Relaxed structures from a DFT study of the reaction O-SiH2(NHtBu)* + H2O → O-SiH2(OH)* + tBuNH2 (co-reactant's ligand exchange; following O-H* + SiH2(NHtBu)2 → O-SiH2(NHtBu)* + tBuNH2; the grafted Si is bonded to one O of the surface) on amorphous SiO2 with 4.1 OH per nm²

They can include metastable forms and reference structures, such as a clean host or a free molecule. Learned potentials proposed many of the starting structures, and made any amorphous part.

A slab (C4H23NO60Si30), relaxed in r2SCAN+rVV10 with the first 34 atoms held:
118
Lattice="12.0481 0 0 -0.1842 12.0409 0 0 0 25" pbc="T T F"
H 6.495 8.504 6
H 1.397 2.37 6.221
H 5.891 4.253 6.189
H 11.44 11.547 6.235
O 0.269 11.591 6.618
O 0.771 2.226 6.933
O 8.161 3.645 7.092
H 10.633 4.226 7.212
Si 6.606 3.958 7.436
Si 6.571 8.685 7.449
Si 0.771 0.764 7.654
O 7.192 10.182 7.744
H 2.94 4.14 7.884
Si 9.444 3.98 8.027
O 5.941 2.668 8.148
O 7.549 7.546 8.092
O 5.076 8.57 8.086
O 2.237 0.405 8.21
O 6.488 5.182 8.481
O 9.145 0.083 8.704
O 11.695 0.874 8.784
O 9.067 5.368 8.81
O 3.884 10.753 8.875
O 9.703 2.679 8.951
Si 7.654 6.183 8.968
Si 7.948 10.878 9.001
Si 3.326 0.06 9.347
Si 10.2 1.178 9.301
Si 4.285 9.267 9.312
O 8.806 9.659 9.647
O 2.968 8.441 9.835
O 6.863 11.426 10.101
O 5.329 9.28 10.562
O 2.308 11.819 10.685
Si 3.024 4.293 9.325
O 3.024 5.889 9.45
O 4.469 1.165 9.66
Si 5.367 2.512 9.668
O 4.39 3.747 9.99
O 1.816 3.576 10.139
O 7.322 6.416 10.537
Si 2.851 7.016 10.563
O 6.53 2.613 10.806
O 10.349 1.099 10.902
O 1.399 6.767 11.247
Si 9.191 9.472 11.218
O 11.728 3.286 11.524
O 10.672 10.003 11.517
Si 1.296 3.308 11.649
O 4.13 7.027 11.574
O 8.999 7.958 11.713
Si 7.104 11.492 11.706
O 9.034 3.187 11.764
Si 10.448 2.379 11.898
Si 4.962 8.397 11.91
O 7.966 0.861 12.048
Si 7.606 2.435 12.01
Si 7.659 7.075 11.969
Si 2.005 0.274 12.142
O 8.169 10.357 12.104
O 1.932 1.912 12.227
O 0.331 11.776 12.384
O 6.405 7.985 12.492
O 1.702 4.566 12.622
Si 1.177 6.119 12.722
O 5.858 11.328 12.724
O 3.973 9.258 12.847
Si 11.407 10.582 12.834
O 7.956 6.042 13.168
O 11.725 6.114 13.338
O 2.761 11.621 13.271
O 10.728 1.86 13.393
O 0.185 9.322 13.413
O 7.119 2.772 13.514
O 1.963 7.195 13.665
O 10.346 11.261 13.885
Si 3.368 10.27 13.957
Si 1.161 8.441 14.371
Si 5.95 11.28 14.376
Si 10.299 0.735 14.471
H 8.015 10.41 14.503
Si 8.28 6.425 14.731
O 8.76 1.019 14.845
O 9.743 7.149 14.76
O 6.232 0.733 14.943
Si 7.363 1.882 14.88
H 2.822 4.487 14.877
Si 11.227 6.53 14.856
O 2.279 9.487 14.876
O 7.13 10.266 14.858
O 4.568 10.683 14.938
H 1.006 2.824 15.102
H 7.046 8.282 15.151
O 7.147 7.349 15.389
O 0.185 7.695 15.431
H 3.327 2.119 15.621
O 8.409 5.059 15.609
O 11.256 0.906 15.749
O 11.153 5.236 15.817
H 11.84 4.496 15.866
C 2.638 4.751 15.92
H 9.33 4.899 15.893
H 1.936 5.586 15.959
N 0.817 3.111 16.061
H 7.537 3.714 16.083
O 7.216 2.793 16.18
H 3.583 5.091 16.349
C 3.136 2.422 16.654
C 2.106 3.552 16.697
Si 11.845 1.937 16.872
H 4.087 2.747 17.08
H 2.797 1.548 17.212
H 10.725 2.651 17.527
H 0.534 1.127 17.863
C 1.799 3.971 18.133
H 1.042 4.757 18.151
H 2.702 4.354 18.608
H 1.448 3.13 18.737

A slab (C4H23NO60Si30), relaxed in r2SCAN+rVV10 with the first 34 atoms held:
118
Lattice="12.0481 0 0 -0.1842 12.0409 0 0 0 25" pbc="T T F"
H 6.495 8.504 6
H 1.397 2.37 6.221
H 5.891 4.253 6.189
H 11.44 11.547 6.236
O 0.269 11.591 6.618
O 0.771 2.226 6.933
O 8.161 3.645 7.092
H 10.633 4.226 7.212
Si 6.606 3.958 7.436
Si 6.571 8.685 7.449
Si 0.771 0.764 7.654
O 7.192 10.182 7.744
H 2.94 4.14 7.884
Si 9.444 3.98 8.027
O 5.941 2.668 8.148
O 7.549 7.546 8.092
O 5.076 8.57 8.086
O 2.237 0.405 8.21
O 6.488 5.182 8.481
O 9.145 0.083 8.704
O 11.695 0.874 8.784
O 9.067 5.368 8.81
O 3.884 10.753 8.875
O 9.703 2.679 8.951
Si 7.654 6.183 8.968
Si 7.948 10.878 9.001
Si 3.326 0.06 9.347
Si 10.2 1.178 9.301
Si 4.285 9.267 9.312
O 8.806 9.659 9.647
O 2.968 8.441 9.835
O 6.863 11.426 10.101
O 5.329 9.28 10.562
O 2.308 11.819 10.685
Si 3.022 4.297 9.324
O 3.042 5.895 9.435
O 4.471 1.162 9.658
Si 5.364 2.512 9.667
O 4.383 3.743 9.991
O 1.805 3.609 10.147
O 7.324 6.419 10.536
Si 2.861 7.012 10.554
O 6.526 2.615 10.804
O 10.347 1.102 10.903
O 1.409 6.758 11.235
Si 9.187 9.48 11.223
O 11.729 3.283 11.538
O 10.658 10.025 11.542
O 4.137 7.022 11.568
Si 1.298 3.312 11.658
O 9.001 7.963 11.715
Si 7.096 11.494 11.707
O 9.028 3.191 11.758
Si 10.442 2.382 11.9
Si 4.963 8.394 11.908
Si 7.602 2.438 12.007
Si 7.66 7.079 11.967
Si 2.006 0.277 12.14
O 7.958 0.863 12.051
O 8.158 10.358 12.108
O 1.952 1.914 12.198
O 0.33 11.785 12.386
O 6.407 7.987 12.492
O 1.701 4.568 12.641
Si 1.176 6.118 12.71
O 5.847 11.327 12.722
O 3.971 9.243 12.852
Si 11.399 10.605 12.855
O 7.952 6.042 13.165
O 11.713 6.13 13.302
O 2.764 11.606 13.257
O 10.695 1.87 13.4
O 0.168 9.334 13.433
O 7.112 2.778 13.511
O 1.952 7.195 13.661
O 10.366 11.292 13.931
Si 3.361 10.259 13.953
Si 1.148 8.438 14.372
Si 5.934 11.285 14.374
Si 10.275 0.771 14.504
H 8.009 10.448 14.541
H 1.403 1.226 14.73
Si 8.263 6.425 14.729
H 2.98 3.226 14.837
Si 11.218 6.52 14.823
O 9.733 7.133 14.766
O 6.198 0.742 14.935
O 8.726 1.011 14.857
Si 7.336 1.886 14.878
O 2.27 9.481 14.877
O 7.117 10.28 14.866
O 4.558 10.676 14.938
H 7.038 8.291 15.14
O 7.137 7.359 15.383
O 0.173 7.672 15.423
O 8.373 5.063 15.614
O 11.137 5.188 15.746
H 2.038 5.393 15.696
O 11.173 1.037 15.819
H 11.831 4.49 15.788
C 3.268 3.011 15.868
H 9.296 4.86 15.853
Si 0.716 1.39 16.022
H 3.397 1.93 15.978
H 4.244 3.463 16.054
H 7.496 3.72 16.078
O 7.176 2.8 16.176
N 0.876 3.049 16.533
C 2.224 5.097 16.731
C 2.25 3.577 16.856
H 1.251 0.418 17.006
H 3.187 5.52 17.024
H 0.274 3.232 17.335
H 1.45 5.538 17.363
C 2.634 3.183 18.283
H 2.649 2.099 18.401
H 3.627 3.564 18.529
H 1.925 3.601 19.004

A slab (C4H23NO60Si30), relaxed in r2SCAN+rVV10 with the first 34 atoms held:
118
Lattice="12.0481 0 0 -0.1842 12.0409 0 0 0 25" pbc="T T F"
H 6.495 8.504 6
H 1.397 2.37 6.221
H 5.891 4.253 6.189
H 11.44 11.547 6.235
O 0.269 11.591 6.618
O 0.771 2.226 6.933
O 8.161 3.645 7.092
H 10.633 4.226 7.212
Si 6.606 3.958 7.436
Si 6.571 8.685 7.449
Si 0.771 0.764 7.654
O 7.192 10.182 7.744
H 2.94 4.14 7.884
Si 9.444 3.98 8.027
O 5.941 2.668 8.148
O 7.549 7.546 8.092
O 5.076 8.57 8.086
O 2.237 0.405 8.21
O 6.488 5.182 8.481
O 9.145 0.083 8.704
O 11.695 0.874 8.784
O 9.067 5.368 8.81
O 3.884 10.753 8.875
O 9.703 2.679 8.951
Si 7.654 6.183 8.968
Si 7.948 10.878 9.001
Si 3.326 0.06 9.347
Si 10.2 1.178 9.301
Si 4.285 9.267 9.312
O 8.806 9.659 9.647
O 2.968 8.441 9.835
O 6.863 11.426 10.101
O 5.329 9.28 10.562
O 2.308 11.819 10.685
Si 3.017 4.297 9.331
O 3.006 5.893 9.464
O 4.469 1.166 9.661
Si 5.367 2.515 9.671
O 4.388 3.75 9.986
O 1.812 3.595 10.162
O 7.321 6.418 10.536
Si 2.849 7.022 10.576
O 6.524 2.614 10.819
O 10.351 1.094 10.9
Si 9.2 9.469 11.213
O 1.408 6.791 11.291
O 11.727 3.283 11.544
O 10.686 9.995 11.495
O 4.135 7.028 11.578
Si 1.295 3.316 11.673
O 9.005 7.956 11.709
Si 7.112 11.488 11.704
O 9.039 3.182 11.764
Si 10.449 2.368 11.903
Si 4.964 8.399 11.909
O 7.971 0.857 12.044
Si 7.612 2.43 12.015
Si 7.658 7.08 11.965
Si 2.01 0.286 12.14
O 8.183 10.357 12.102
O 1.944 1.919 12.222
O 0.334 11.789 12.375
O 6.411 7.999 12.487
O 1.682 4.575 12.656
O 5.869 11.318 12.724
Si 1.173 6.127 12.759
O 3.97 9.256 12.848
Si 11.43 10.573 12.806
O 7.941 6.049 13.169
O 0.246 9.32 13.347
O 2.766 11.627 13.269
O 10.719 1.826 13.388
O 11.708 6.147 13.363
O 7.153 2.751 13.533
O 1.961 7.176 13.733
O 10.367 11.216 13.874
Si 3.376 10.278 13.951
Si 1.171 8.464 14.374
Si 5.973 11.263 14.374
Si 10.336 0.691 14.47
H 8.024 10.364 14.488
Si 8.232 6.467 14.729
O 9.686 7.221 14.748
H 3.824 1.782 14.765
Si 11.178 6.631 14.845
O 7.138 10.23 14.847
O 8.8 0.967 14.862
Si 7.418 1.851 14.89
H 2.872 3.267 14.907
O 2.284 9.513 14.885
O 4.578 10.688 14.932
O 6.282 0.706 14.956
H 7.013 8.331 15.145
C 3.597 2.627 15.417
H 0.253 3.163 15.403
O 7.087 7.389 15.362
O 0.132 7.789 15.422
H 4.518 3.196 15.564
O 8.364 5.115 15.626
O 11.32 0.854 15.732
H 11.665 4.586 15.716
O 11.098 5.362 15.861
H 9.273 4.984 15.952
H 1.983 0.449 16.11
H 7.555 3.707 16.073
O 7.297 2.77 16.189
Si 0.256 2.002 16.368
N 1.807 1.349 16.537
C 3.039 2.136 16.756
H 4.26 0.354 16.876
H 1.973 4 17.155
C 4.058 1.25 17.465
H 5.003 1.78 17.596
H 11.71 2.5 17.626
C 2.696 3.334 17.639
H 3.593 3.925 17.828
H 3.679 0.943 18.442
H 2.284 3.01 18.597

A slab (C4H23NO60Si30), relaxed in r2SCAN+rVV10 with the first 34 atoms held:
118
Lattice="12.0481 0 0 -0.1842 12.0409 0 0 0 25" pbc="T T F"
H 6.495 8.504 6
H 1.397 2.37 6.221
H 5.891 4.253 6.189
H 11.44 11.547 6.236
O 0.269 11.59 6.618
O 0.771 2.226 6.933
O 8.161 3.645 7.092
H 10.634 4.226 7.212
Si 6.606 3.958 7.436
Si 6.571 8.685 7.449
Si 0.771 0.764 7.654
O 7.192 10.182 7.744
H 2.94 4.14 7.884
Si 9.444 3.98 8.027
O 5.941 2.668 8.148
O 7.549 7.546 8.092
O 5.076 8.57 8.086
O 2.237 0.405 8.21
O 6.488 5.182 8.481
O 9.145 0.083 8.704
O 11.695 0.874 8.784
O 9.067 5.368 8.81
O 3.884 10.753 8.875
O 9.703 2.679 8.951
Si 7.654 6.183 8.968
Si 7.948 10.878 9
Si 3.326 0.06 9.346
Si 10.2 1.178 9.301
Si 4.285 9.267 9.312
O 8.806 9.659 9.647
O 2.968 8.441 9.835
O 6.863 11.426 10.101
O 5.329 9.28 10.562
O 2.308 11.819 10.685
Si 3.023 4.293 9.326
O 3.021 5.888 9.452
O 4.469 1.165 9.66
Si 5.367 2.513 9.669
O 4.39 3.747 9.99
O 1.815 3.575 10.138
O 7.323 6.417 10.537
Si 2.851 7.017 10.564
O 6.53 2.613 10.806
O 10.351 1.099 10.902
Si 9.192 9.472 11.217
O 1.4 6.77 11.251
O 11.728 3.286 11.527
O 10.674 10.002 11.514
Si 1.296 3.307 11.649
O 4.131 7.027 11.574
O 9 7.958 11.713
Si 7.105 11.492 11.706
O 9.035 3.187 11.766
Si 10.448 2.378 11.899
Si 4.962 8.397 11.91
O 7.968 0.861 12.046
Si 7.607 2.434 12.009
Si 7.66 7.075 11.97
Si 2.005 0.274 12.142
O 8.17 10.357 12.104
O 1.932 1.912 12.227
O 0.332 11.776 12.384
O 6.406 7.985 12.492
O 1.703 4.567 12.621
Si 1.178 6.119 12.725
O 5.86 11.328 12.725
O 3.973 9.259 12.848
Si 11.409 10.579 12.831
O 7.957 6.041 13.168
O 11.727 6.113 13.343
O 2.762 11.622 13.271
O 10.728 1.856 13.394
O 0.189 9.319 13.408
O 7.118 2.769 13.514
O 1.966 7.193 13.67
O 10.345 11.255 13.881
Si 3.369 10.271 13.957
Si 1.163 8.442 14.371
Si 5.952 11.28 14.377
Si 10.298 0.729 14.469
H 8.016 10.409 14.502
Si 8.282 6.425 14.73
O 8.76 1.014 14.843
O 9.743 7.152 14.759
O 6.232 0.732 14.946
Si 7.364 1.881 14.88
H 2.829 4.446 14.86
Si 11.228 6.534 14.859
O 2.279 9.49 14.877
O 7.131 10.266 14.859
O 4.569 10.682 14.938
H 0.974 2.829 15.099
H 7.048 8.282 15.152
O 7.148 7.348 15.388
O 0.185 7.7 15.432
H 3.284 2.064 15.589
O 8.414 5.06 15.608
O 11.255 0.894 15.749
O 11.153 5.244 15.825
H 11.84 4.503 15.877
C 2.656 4.711 15.904
H 9.335 4.903 15.895
H 1.967 5.558 15.947
N 0.803 3.11 16.063
H 7.546 3.713 16.081
O 7.222 2.793 16.179
H 3.609 5.035 16.327
C 3.113 2.37 16.625
C 2.109 3.522 16.685
Si 11.816 1.945 16.869
H 4.077 2.672 17.039
H 2.762 1.501 17.185
H 10.676 2.663 17.485
H 0.487 1.157 17.889
C 1.833 3.943 18.126
H 1.097 4.75 18.157
H 2.753 4.302 18.588
H 1.469 3.11 18.732

A slab (C4H25NO61Si30), relaxed in r2SCAN+rVV10 with the first 34 atoms held:
121
Lattice="12.0481 0 0 -0.1842 12.0409 0 0 0 25" pbc="T T F"
H 6.495 8.504 6
H 1.397 2.37 6.221
H 5.891 4.253 6.189
H 11.44 11.547 6.236
O 0.269 11.59 6.618
O 0.771 2.226 6.933
O 8.161 3.645 7.092
H 10.634 4.226 7.212
Si 6.606 3.958 7.436
Si 6.571 8.685 7.449
Si 0.771 0.764 7.654
O 7.192 10.182 7.744
H 2.94 4.14 7.884
Si 9.444 3.98 8.027
O 5.941 2.668 8.148
O 7.549 7.546 8.092
O 5.076 8.57 8.086
O 2.237 0.405 8.21
O 6.488 5.182 8.481
O 9.145 0.083 8.704
O 11.695 0.874 8.784
O 9.067 5.368 8.81
O 3.884 10.753 8.875
O 9.703 2.679 8.951
Si 7.654 6.183 8.968
Si 7.948 10.878 9
Si 3.326 0.06 9.346
Si 10.2 1.178 9.301
Si 4.285 9.267 9.312
O 8.806 9.659 9.647
O 2.968 8.441 9.835
O 6.863 11.426 10.101
O 5.329 9.28 10.562
O 2.308 11.819 10.685
Si 3.022 4.292 9.324
O 3.004 5.886 9.455
O 4.466 1.168 9.661
Si 5.365 2.515 9.668
O 4.391 3.753 9.988
O 1.819 3.558 10.13
O 7.342 6.409 10.545
Si 2.841 7.018 10.566
O 6.527 2.616 10.805
O 10.35 1.099 10.902
Si 9.191 9.476 11.22
O 1.387 6.774 11.251
O 11.732 3.286 11.517
O 10.67 10.013 11.522
Si 1.299 3.303 11.642
O 4.124 7.023 11.572
O 9.035 3.194 11.745
O 9.005 7.965 11.725
Si 7.103 11.496 11.704
Si 10.446 2.386 11.889
Si 4.96 8.391 11.906
O 7.963 0.867 12.048
Si 7.609 2.442 12.002
Si 7.667 7.074 11.982
Si 2.009 0.271 12.144
O 8.168 10.364 12.102
O 1.934 1.911 12.233
O 0.334 11.778 12.391
O 6.404 7.982 12.48
O 1.71 4.566 12.606
Si 1.172 6.115 12.724
O 5.849 11.333 12.712
O 3.97 9.253 12.842
Si 11.406 10.586 12.841
O 7.965 6.067 13.203
O 2.766 11.619 13.273
O 10.717 1.875 13.388
O 11.729 6.08 13.364
O 0.178 9.323 13.423
O 7.137 2.787 13.509
O 1.957 7.193 13.664
O 10.352 11.274 13.895
Si 3.371 10.262 13.955
Si 1.154 8.438 14.376
Si 5.945 11.303 14.362
Si 10.303 0.754 14.47
H 8.059 10.59 14.573
H 2.943 4.558 14.715
O 8.756 1 14.844
Si 8.226 6.488 14.773
O 6.214 0.76 14.917
Si 7.37 1.885 14.868
H 1.171 2.735 14.932
Si 11.277 6.46 14.908
O 9.77 7.002 14.896
O 2.279 9.486 14.874
O 7.168 10.346 14.852
O 4.58 10.675 14.929
H 3.533 2.146 15.093
H 7.207 8.541 15.054
O 7.21 7.605 15.305
O 0.188 7.69 15.439
O 11.255 0.951 15.745
O 8.048 5.177 15.697
H 0.032 4.436 15.806
C 2.843 4.692 15.792
N 1.061 2.991 15.912
O 11.403 5.175 15.879
H 7.412 3.755 15.981
H 2.13 5.496 15.988
C 3.438 2.303 16.171
O 7.245 2.799 16.167
H 3.815 5.004 16.179
H 4.422 2.589 16.547
C 2.406 3.393 16.461
H 3.163 1.352 16.631
H 8.554 5.179 16.561
Si 0.125 1.797 16.788
H 10.334 4.941 17.324
H 0.961 0.818 17.516
H 11.297 2.505 17.75
O 9.51 4.964 17.849
C 2.257 3.626 17.962
H 9.379 4.068 18.171
H 1.495 4.382 18.165
H 3.204 3.978 18.373
H 1.997 2.708 18.497

A slab (C4H25NO61Si30), relaxed in r2SCAN+rVV10 with the first 34 atoms held:
121
Lattice="12.0481 0 0 -0.1842 12.0409 0 0 0 25" pbc="T T F"
H 6.495 8.504 6
H 1.397 2.37 6.221
H 5.891 4.253 6.189
H 11.44 11.547 6.236
O 0.269 11.59 6.618
O 0.771 2.226 6.933
O 8.161 3.645 7.092
H 10.634 4.226 7.212
Si 6.606 3.958 7.436
Si 6.571 8.685 7.449
Si 0.771 0.764 7.654
O 7.192 10.182 7.744
H 2.94 4.14 7.884
Si 9.444 3.98 8.027
O 5.941 2.668 8.148
O 7.549 7.546 8.092
O 5.076 8.57 8.086
O 2.237 0.405 8.21
O 6.488 5.182 8.481
O 9.145 0.083 8.704
O 11.695 0.874 8.784
O 9.067 5.368 8.81
O 3.884 10.753 8.875
O 9.703 2.679 8.951
Si 7.654 6.183 8.968
Si 7.948 10.878 9
Si 3.326 0.06 9.346
Si 10.2 1.178 9.301
Si 4.285 9.267 9.312
O 8.806 9.659 9.647
O 2.968 8.441 9.835
O 6.863 11.426 10.101
O 5.329 9.28 10.562
O 2.308 11.819 10.685
Si 3.022 4.292 9.325
O 3.012 5.887 9.452
O 4.469 1.166 9.662
Si 5.368 2.515 9.672
O 4.39 3.751 9.989
O 1.818 3.564 10.134
O 7.327 6.42 10.535
Si 2.845 7.016 10.565
O 6.52 2.619 10.826
O 10.343 1.095 10.903
Si 9.198 9.476 11.216
O 1.393 6.763 11.251
O 11.73 3.277 11.523
O 10.681 10.001 11.51
Si 1.298 3.299 11.645
O 4.128 7.023 11.572
O 9.005 7.964 11.714
Si 7.102 11.488 11.704
O 9.034 3.183 11.765
Si 10.447 2.374 11.899
Si 4.961 8.393 11.908
Si 7.605 2.439 12.023
Si 7.664 7.081 11.969
Si 2.009 0.267 12.145
O 7.948 0.862 12.065
O 8.18 10.367 12.102
O 1.934 1.905 12.23
O 0.337 11.766 12.388
O 6.407 7.991 12.483
O 1.711 4.556 12.617
Si 1.171 6.106 12.725
O 5.848 11.307 12.709
O 3.967 9.248 12.848
Si 11.416 10.566 12.832
O 7.964 6.054 13.165
O 2.762 11.612 13.275
O 10.728 1.852 13.392
O 11.729 6.072 13.361
O 0.188 9.302 13.41
O 7.155 2.772 13.548
O 1.961 7.181 13.665
O 10.363 11.245 13.888
Si 3.361 10.256 13.959
Si 1.153 8.42 14.378
Si 5.944 11.274 14.358
Si 10.342 0.723 14.479
H 8.035 10.481 14.524
H 3.519 2.611 14.658
Si 8.248 6.436 14.743
O 9.759 7.039 14.838
O 6.233 0.735 14.905
O 8.794 0.966 14.86
Si 7.412 1.834 14.877
H 1.125 2.857 14.916
H 2.653 4.944 14.896
Si 11.252 6.457 14.899
O 2.274 9.472 14.879
O 7.146 10.294 14.85
O 4.569 10.674 14.934
H 7.129 8.411 15.076
O 7.173 7.477 15.326
O 0.183 7.671 15.437
O 8.271 5.11 15.64
O 11.299 0.909 15.741
C 3.557 2.527 15.748
H 7.558 4.458 15.695
N 1.106 2.951 15.931
H -0.05 4.464 15.869
O 11.304 5.171 15.871
H 3.447 1.474 16.013
C 2.685 4.846 15.981
H 4.546 2.851 16.077
O 7.305 2.74 16.199
H 3.668 5.191 16.308
C 2.472 3.393 16.389
H 1.931 5.501 16.423
Si 0.439 1.514 16.675
H 8.152 2.871 16.708
H 9.887 4.069 16.735
H 1.45 0.433 16.811
O 9.679 3.237 17.2
C 2.533 3.285 17.911
H 11.957 1.839 18.012
H 9.883 3.4 18.124
H 2.452 2.25 18.255
H 3.492 3.665 18.263
H 1.739 3.873 18.376

A slab (C4H25NO61Si30), relaxed in r2SCAN+rVV10 with the first 34 atoms held:
121
Lattice="12.0481 0 0 -0.1842 12.0409 0 0 0 25" pbc="T T F"
H 6.495 8.504 6
H 1.397 2.37 6.221
H 5.891 4.253 6.189
H 11.44 11.547 6.236
O 0.269 11.59 6.618
O 0.771 2.226 6.933
O 8.161 3.645 7.092
H 10.634 4.226 7.212
Si 6.606 3.958 7.436
Si 6.571 8.685 7.449
Si 0.771 0.764 7.654
O 7.192 10.182 7.744
H 2.94 4.14 7.884
Si 9.444 3.98 8.027
O 5.941 2.668 8.148
O 7.549 7.546 8.092
O 5.076 8.57 8.086
O 2.237 0.405 8.21
O 6.488 5.182 8.481
O 9.145 0.083 8.704
O 11.695 0.874 8.784
O 9.067 5.368 8.81
O 3.884 10.753 8.875
O 9.703 2.679 8.951
Si 7.654 6.183 8.968
Si 7.948 10.878 9
Si 3.326 0.06 9.346
Si 10.2 1.178 9.301
Si 4.285 9.267 9.312
O 8.806 9.659 9.647
O 2.968 8.441 9.835
O 6.863 11.426 10.101
O 5.329 9.28 10.562
O 2.308 11.819 10.685
Si 3.027 4.287 9.324
O 2.999 5.882 9.462
O 4.466 1.169 9.662
Si 5.368 2.514 9.667
O 4.4 3.757 9.989
O 1.832 3.535 10.122
O 7.333 6.407 10.542
Si 2.83 7.018 10.566
O 6.54 2.619 10.794
O 10.35 1.091 10.9
O 1.374 6.773 11.249
Si 9.182 9.479 11.222
O 11.741 3.284 11.496
O 10.665 9.998 11.529
Si 1.307 3.29 11.633
O 4.105 7.03 11.581
O 9.055 3.189 11.741
O 9.001 7.961 11.719
Si 7.096 11.496 11.717
Si 10.465 2.377 11.887
Si 4.95 8.395 11.906
Si 7.623 2.447 11.988
Si 7.662 7.08 11.97
Si 1.997 0.26 12.141
O 7.958 0.87 12.062
O 8.146 10.347 12.097
O 1.929 1.9 12.237
O 0.329 11.755 12.367
O 6.386 7.96 12.482
O 1.728 4.556 12.589
Si 1.167 6.094 12.715
O 5.841 11.351 12.731
Si 11.396 10.579 12.847
O 3.991 9.251 12.878
O 7.973 6.071 13.192
O 2.74 11.604 13.276
O 10.762 1.867 13.378
O 11.726 6.021 13.36
O 0.157 9.313 13.449
O 7.154 2.839 13.488
O 1.938 7.172 13.667
O 10.361 11.284 13.889
Si 3.364 10.267 13.973
Si 1.129 8.41 14.387
Si 5.949 11.379 14.39
Si 10.331 0.753 14.472
H 3.054 4.475 14.674
Si 7.418 1.937 14.84
Si 8.188 6.503 14.756
H 7.478 9.705 14.779
O 6.213 0.865 14.902
O 8.816 1.119 14.868
H 1.318 2.624 14.896
Si 11.329 6.307 14.938
O 2.275 9.452 14.878
O 4.558 10.748 14.937
O 9.767 6.651 15.032
O 7.241 10.632 14.951
H 3.682 2.068 15.074
O 7.575 7.991 15.075
O 0.154 7.622 15.427
H 6.7 7.943 15.472
O 11.306 0.935 15.732
H 7.281 4.582 15.695
H 0.211 4.285 15.792
C 2.959 4.611 15.752
O 7.403 5.551 15.777
N 1.197 2.889 15.873
O 11.569 5.021 15.877
H 2.242 5.412 15.947
C 3.581 2.236 16.15
O 7.354 2.943 16.098
H 3.931 4.927 16.137
C 2.533 3.31 16.427
H 4.557 2.543 16.529
H 3.323 1.284 16.619
H 8.186 3.144 16.609
Si 0.279 1.678 16.758
H 10.165 4.3 16.897
H 1.142 0.63 17.348
O 9.363 4.037 17.387
H 8.85 4.854 17.431
H 11.559 2.361 17.816
C 2.373 3.546 17.927
H 1.596 4.287 18.125
H 3.312 3.913 18.341
H 2.124 2.625 18.462

A slab (C4H25NO61Si30), relaxed in r2SCAN+rVV10 with the first 34 atoms held:
121
Lattice="12.0481 0 0 -0.1842 12.0409 0 0 0 25" pbc="T T F"
H 6.495 8.504 6
H 1.397 2.37 6.221
H 5.891 4.253 6.189
H 11.44 11.547 6.236
O 0.269 11.59 6.618
O 0.771 2.226 6.933
O 8.161 3.645 7.092
H 10.634 4.226 7.212
Si 6.606 3.958 7.436
Si 6.571 8.685 7.449
Si 0.771 0.764 7.654
O 7.192 10.182 7.744
H 2.94 4.14 7.884
Si 9.444 3.98 8.027
O 5.941 2.668 8.148
O 7.549 7.546 8.092
O 5.076 8.57 8.086
O 2.237 0.405 8.21
O 6.488 5.182 8.481
O 9.145 0.083 8.704
O 11.695 0.874 8.784
O 9.067 5.368 8.81
O 3.884 10.753 8.875
O 9.703 2.679 8.951
Si 7.654 6.183 8.968
Si 7.948 10.878 9
Si 3.326 0.06 9.346
Si 10.2 1.178 9.301
Si 4.285 9.267 9.312
O 8.806 9.659 9.647
O 2.968 8.441 9.835
O 6.863 11.426 10.101
O 5.329 9.28 10.562
O 2.308 11.819 10.685
Si 3.021 4.292 9.324
O 3.005 5.887 9.456
O 4.467 1.167 9.661
Si 5.365 2.515 9.668
O 4.391 3.752 9.988
O 1.818 3.558 10.131
O 7.343 6.41 10.544
Si 2.842 7.018 10.566
O 6.527 2.617 10.806
O 10.352 1.099 10.902
Si 9.191 9.476 11.219
O 1.388 6.775 11.253
O 11.732 3.286 11.52
O 10.672 10.011 11.518
Si 1.3 3.304 11.643
O 4.124 7.024 11.573
O 9.037 3.193 11.746
O 9.005 7.965 11.725
Si 7.104 11.497 11.704
Si 10.447 2.385 11.89
Si 4.961 8.392 11.907
O 7.965 0.867 12.046
Si 7.61 2.442 12.002
Si 7.668 7.074 11.982
Si 2.009 0.272 12.144
O 8.169 10.364 12.102
O 1.935 1.911 12.233
O 0.335 11.778 12.39
O 6.405 7.982 12.48
O 1.71 4.567 12.607
Si 1.173 6.115 12.726
O 5.85 11.336 12.712
O 3.972 9.255 12.844
Si 11.408 10.583 12.836
O 7.965 6.067 13.203
O 2.767 11.62 13.272
O 10.718 1.87 13.389
O 11.73 6.082 13.365
O 0.182 9.321 13.416
O 7.139 2.786 13.51
O 1.959 7.192 13.668
O 10.35 11.267 13.889
Si 3.372 10.265 13.955
Si 1.157 8.439 14.376
Si 5.946 11.305 14.363
Si 10.303 0.745 14.467
H 8.057 10.579 14.561
H 2.987 4.446 14.703
O 8.757 0.996 14.842
Si 8.227 6.49 14.772
O 6.215 0.761 14.92
Si 7.374 1.885 14.869
Si 11.275 6.466 14.907
O 9.769 7.01 14.892
O 2.28 9.487 14.874
O 7.167 10.345 14.851
O 4.58 10.678 14.93
H 1.157 2.72 14.953
H 7.201 8.539 15.056
H 3.497 2.034 15.242
O 7.207 7.603 15.306
O 0.188 7.695 15.438
O 11.259 0.931 15.741
O 8.055 5.179 15.698
H 0.022 4.439 15.807
C 2.856 4.643 15.767
N 1.032 2.994 15.926
O 11.4 5.185 15.882
H 2.156 5.472 15.892
H 7.425 3.755 15.983
O 7.257 2.799 16.168
H 3.821 4.958 16.169
C 3.384 2.269 16.304
C 2.369 3.396 16.495
H 8.556 5.194 16.565
H 4.367 2.563 16.68
H 3.081 1.359 16.825
Si 0.063 1.828 16.8
H 10.331 4.975 17.334
H 0.867 0.891 17.612
H 11.174 2.562 17.684
O 9.507 5.019 17.857
C 2.172 3.719 17.974
H 1.429 4.51 18.103
H 9.375 4.135 18.211
H 3.113 4.064 18.403
H 1.86 2.843 18.549
